ScZnInC2 (P-4m2)

The formula and the starting structure were drawn at random, so another structure may well be more stable.

How was it computed?
GPAW relaxed the cell in PBE, with GPAW's PBE PAW data sets, plane waves to 550 eV, Gaussian smearing of 0.02 eV. That geometry also served for the hybrid HSE06 (VASP). A copy was also relaxed with the machine-learned potential PET-OMAD-S and TPSS (VASP).

Computing times, on virtual CPUs of a shared server
Method | k-points | One run
PBE (GPAW) | 7×7×5 | 30 s on 2 CPUs
TPSS (VASP) | 7×7×5 | not given
HSE06 (VASP) | 4×4×3 | not given
PET-OMAD-S | n/a | under 1 s on 1 CPU
One run is the wall time to compute the 5-atom cell from scratch, at fixed geometry with those k-points, plus any analysis of its bands, orbitals and charges, which differs between methods.

A machine-learned potential finds that this structure, once disturbed, distorts and gains at least 69 meV per atom. The formation energy's elemental references include diamond-cubic C.

Where are the atoms?
The crystal is tetragonal (P-4m2). Its primitive cell in extended XYZ format, in Å:
5
Lattice="3.8145 0 0 0 3.8145 0 0 0 5.3632" pbc="T T T"
C 0 1.907 1.54
C 1.907 0 3.824
Sc 1.907 1.907 2.682
Zn 0 0 2.682
In 0 0 0

What is known of its stability?
At 0 K, PBE finds no imaginary vibration at the zone centre. In PBE it is unstable against its elements.

What does the calculation predict?
Property | PBE | HSE06 | PET-OMAD-S | TPSS
Band gap (eV) | 0.26 | 1.21 | n/a | 0.14
Formation energy (eV/atom) | 0.490 | n/a | 0.521 | n/a
Volume per atom (Å³) | 15.61 | n/a | 15.09 | 15.53
Bulk modulus (GPa) | 92 | n/a | 97 | n/a
Shear modulus (GPa) | 31 | n/a | 48 | n/a
Highest TO phonon at Γ (cm⁻¹) | 495 | n/a | 523 | n/a